Relaxed point defects in Nb3Ge (Pm-3n)

Each is one defect in a periodic cell, named by the atoms that it adds and removes. Nearby atoms may have rearranged, and its site needn't be the most stable one. Unless it was free, the lattice is the bulk crystal's, which may come from another functional.

Hf in place of one Nb atom (Ge16HfNb47), relaxed in r2SCAN:
64
Lattice="10.2939 0 0 0 10.2939 0 0 0 10.2939" pbc="T T T"
Nb 2.573 3.862 0
Ge 0.004 5.147 0
Ge 5.146 5.147 0.001
Nb 2.573 6.431 0
Nb 5.153 2.58 1.278
Nb 10.276 2.582 1.288
Nb 5.153 7.714 1.278
Nb 10.276 7.711 1.288
Hf 1.287 0 2.573
Nb 3.948 0 2.573
Nb 6.434 0 2.573
Nb 8.92 0 2.573
Ge 2.58 2.587 2.573
Ge 7.715 2.594 2.573
Nb 1.289 5.147 2.573
Nb 3.859 5.147 2.573
Nb 6.424 5.147 2.573
Nb 9.006 5.147 2.573
Ge 2.58 7.707 2.573
Ge 7.715 7.7 2.573
Nb 5.153 2.58 3.869
Nb 10.276 2.582 3.859
Nb 5.153 7.714 3.869
Nb 10.276 7.711 3.859
Nb 2.573 3.862 5.147
Nb 7.721 3.863 5.15
Ge 0.004 5.147 5.147
Ge 5.146 5.147 5.146
Nb 2.573 6.431 5.147
Nb 7.721 6.431 5.15
Ge 5.153 0 5.168
Ge 10.287 0 5.161
Nb 2.591 1.286 5.156
Nb 7.714 1.296 5.154
Nb 2.591 9.008 5.156
Nb 7.714 8.998 5.154
Nb 0 2.573 6.436
Nb 5.146 2.576 6.437
Nb 0 7.72 6.436
Nb 5.146 7.717 6.437
Nb 1.285 0 7.72
Nb 3.862 0 7.72
Nb 6.443 0 7.72
Nb 9.008 0 7.72
Ge 2.569 2.573 7.72
Ge 7.722 2.573 7.72
Nb 1.287 5.147 7.72
Nb 3.855 5.147 7.72
Nb 6.434 5.147 7.72
Nb 9.012 5.147 7.72
Ge 2.569 7.721 7.72
Ge 7.722 7.721 7.72
Nb 0 2.573 9.005
Nb 5.146 2.576 9.004
Nb 0 7.72 9.005
Nb 5.146 7.717 9.004
Ge 5.153 0 10.273
Ge 10.287 0 10.28
Nb 2.591 1.286 10.285
Nb 7.714 1.296 10.287
Nb 7.721 3.863 10.291
Nb 7.721 6.431 10.291
Nb 2.591 9.008 10.285
Nb 7.714 8.998 10.287
